Relaxed surfaces of BiFeO3 (Pnma)

Miller indices refer to the conventional cell with roughly a = 5.7 Å, b = 7.8 Å, c = 5.4 Å. A slab's termination, or an adsorbate's site, needn't be the most stable one. Unless it was free, the lattice is the bulk crystal's, which may come from another functional.

A (100) slab (8 Bi, 8 Fe and 24 O atoms), relaxed in r2SCAN+U:
40
Lattice="5.4358 0 0 0 7.8104 0 0 0 25.2087" pbc="T T F"
O 1.712 4.103 7.42
O 1.712 7.613 7.42
Bi 2.639 1.953 7.882
O 4.898 5.858 8.123
Bi 2.691 5.859 8.444
O 0.588 1.953 8.518
Fe 0.131 4.026 8.491
Fe 0.132 7.69 8.491
O 3.794 0.475 9.37
O 3.793 3.43 9.37
O 1.015 4.261 10.159
O 1.016 7.453 10.158
Bi 5.301 1.954 10.851
O 3.227 5.858 10.972
Fe 2.697 3.923 11.134
Fe 2.697 7.793 11.133
O 2.207 1.952 11.315
Bi 5.392 5.858 11.605
O 4.358 0.313 12.278
O 4.358 3.591 12.278
O 1.641 4.218 12.931
O 1.64 7.496 12.93
Bi 2.674 1.953 13.604
O 4.925 5.858 13.894
Fe 5.415 0.017 14.075
Fe 5.415 3.888 14.075
O 0.509 1.952 14.236
Bi 2.584 5.859 14.358
O 3.733 0.356 15.05
O 3.734 3.548 15.051
O 1.076 4.38 15.839
O 1.076 7.335 15.839
Fe 2.849 0.121 16.718
Fe 2.849 3.785 16.717
O 3.306 5.858 16.691
Bi 5.409 1.953 16.765
O 2.18 1.953 17.086
Bi 5.357 5.858 17.326
O 4.43 0.198 17.789
O 4.43 3.708 17.789

A (110) slab (12 Bi, 12 Fe and 36 O atoms), relaxed in r2SCAN+U:
60
Lattice="5.4358 0 0 0 9.6478 0 0 0 28.6593" pbc="T T F"
Bi 0.001 6.431 7.242
O 5.106 8.534 7.496
O 2.084 6.569 7.662
O 0.817 4.255 8.002
Fe 2.452 4.936 8.701
Fe 5.433 0.047 8.858
O 4.4 6.063 9.154
O 3.244 3.343 9.461
Bi 2.815 7.863 9.521
O 1.044 1.449 9.599
O 3.865 0.484 9.828
Bi 5.386 3.499 9.845
O 0.632 8.329 10.067
O 1.762 5.832 10.273
Fe 2.681 1.785 10.644
Fe 0.055 6.663 11.001
O 3.751 7.57 11.578
Bi 5.322 0.082 11.948
O 4.912 4.975 11.862
O 4.303 2.191 12.018
O 2.177 0.358 12.137
O 1.692 3.077 12.07
Bi 2.726 5.203 12.407
O 1.029 7.343 12.552
Fe 5.432 3.477 13.1
Fe 2.63 8.297 13.183
Bi 2.716 1.791 13.887
O 4.265 9.259 13.916
O 3.77 3.946 14.236
O 3.163 6.666 14.275
O 0.445 1.973 14.384
O 1.052 4.693 14.423
O 1.548 9.028 14.743
Bi 5.433 6.846 14.772
Fe 5.348 0.342 15.477
Fe 2.714 5.161 15.559
O 3.748 1.296 16.107
Bi 0.008 3.435 16.252
O 4.895 8.281 16.522
O 4.411 5.562 16.589
O 1.585 6.447 16.641
Bi 2.604 8.556 16.711
O 2.194 3.663 16.797
O 1.033 1.069 17.081
Fe 2.773 1.975 17.659
Fe 5.399 6.854 18.015
O 4.481 2.807 18.386
O 3.351 0.31 18.592
Bi 2.669 5.14 18.814
O 1.147 8.155 18.831
Bi 0.098 0.776 19.138
O 3.762 7.19 19.06
O 0.527 5.296 19.198
O 1.683 2.575 19.505
Fe 2.715 8.592 19.801
Fe 5.17 3.703 19.958
O 3.535 4.384 20.657
O 4.803 2.07 20.997
O 2.389 0.105 21.163
Bi 2.72 2.208 21.418

A (120) slab (16 Bi, 16 Fe and 48 O atoms), relaxed in r2SCAN+U:
80
Lattice="5.4358 0 0 0 13.7591 0 0 0 27.0552" pbc="T T F"
O 5.298 1.199 7.067
Bi 0.055 12.934 7.503
O 0.886 8.114 7.584
Bi 0.101 5.958 7.783
O 2.125 13.035 7.951
Fe 0.259 2.701 8.052
O 1.62 3.976 8.078
O 3.428 6.527 8.108
O 3.487 10.156 8.184
Fe 5.224 9.473 8.284
O 4.428 3.95 8.712
O 0.86 10.827 8.941
Bi 2.529 8.141 9.17
Fe 2.813 4.822 9.32
Fe 2.581 11.543 9.281
Bi 2.824 0.933 9.369
O 4.466 13.068 9.46
O 0.573 1.741 9.687
O 1.055 6.21 9.718
O 4.863 8.583 9.921
O 1.825 13.178 10.533
O 3.844 5.905 10.659
Fe 0.074 0.239 11.04
O 3.062 10.61 11.046
Bi 0.105 3.415 11.12
O 2.28 3.82 11.067
Fe 5.268 7.123 11.122
Bi 5.251 10.588 11.311
O 3.846 1.396 11.403
O 1.033 8.619 12.077
O 1.004 1.616 12.251
O 3.816 7.864 12.409
O 5.041 12.688 12.413
Bi 2.818 5.731 12.603
Fe 2.759 2.527 12.667
Fe 2.692 9.427 12.712
O 0.378 6.116 12.825
Bi 2.727 13.036 12.984
O 4.216 3.761 13.168
O 4.472 10.22 13.445
O 1.754 10.99 13.614
O 1.497 3.688 13.894
Bi 0.008 8.176 14.075
O 3.096 1.333 14.232
Fe 5.411 11.782 14.348
Fe 0.04 4.926 14.39
Bi 0.1 1.725 14.454
O 2.322 8.522 14.646
O 1.099 13.346 14.65
O 3.72 5.835 14.806
O 3.752 12.59 14.983
O 1.126 6.055 15.656
Bi 2.533 10.624 15.75
Fe 2.549 0.328 15.935
Bi 2.822 4.036 15.937
O 4.996 3.631 15.993
Fe 2.79 7.213 16.019
O 0.343 10.6 16.012
O 1.131 1.552 16.398
O 4.539 8.033 16.525
O 2.145 12.625 17.135
O 3.774 1.239 17.338
O 3.289 5.71 17.372
O 1.744 8.144 17.598
Fe 0.095 2.629 17.739
Bi 0.103 6.517 17.689
Fe 5.299 9.667 17.78
Bi 5.242 13.069 17.887
O 3.577 10.384 18.119
O 1.709 3.498 18.352
Fe 2.504 11.737 18.775
O 0.708 0.922 18.949
O 0.767 11.053 18.874
O 4.335 3.472 18.981
Fe 2.975 4.748 19.007
O 4.842 8.174 19.108
Bi 2.817 1.493 19.272
O 3.603 13.095 19.473
Bi 2.771 8.275 19.556
O 2.575 6.25 19.991

A (010) slab (8 Bi, 8 Fe and 24 O atoms), relaxed in r2SCAN+U:
40
Lattice="5.4358 0 0 0 5.6637 0 0 0 30.0808" pbc="T T F"
Bi 0.754 3.147 7.027
O 2.798 3.068 7.28
O 0.726 5.067 7.762
O 0.885 2.181 8.944
Fe 2.854 2.765 9.127
Fe 5.24 0.051 9.199
O 3.816 1.239 9.569
O 4.179 4.145 9.664
O 0.493 0.247 11.048
Bi 0.01 2.619 11.006
O 2.183 3.115 11.105
Bi 2.829 5.386 11.275
O 4.28 4.146 12.702
O 3.766 1.205 12.827
Fe 0.013 0.109 13.078
Fe 2.715 2.903 13.085
O 1.654 4.645 13.398
O 1.102 1.757 13.464
Bi 2.691 0.387 14.978
O 3.213 2.763 15.041
O 4.94 5.595 15.04
Bi 0.027 3.219 15.102
O 1.616 4.589 16.616
O 1.064 1.813 16.683
Fe 0.003 0.071 16.996
Fe 2.705 2.941 17.003
O 4.388 4.037 17.254
O 3.874 1.314 17.379
Bi 5.325 2.554 18.806
O 0.535 0.283 18.975
O 2.225 3.079 19.033
Bi 2.708 5.45 19.075
O 3.974 1.313 20.417
O 4.337 4.071 20.512
Fe 2.914 2.883 20.882
Fe 5.3 5.597 20.953
O 1.833 5.013 21.137
O 1.992 2.235 22.318
O 5.356 0.236 22.801
Bi 1.964 0.315 23.053
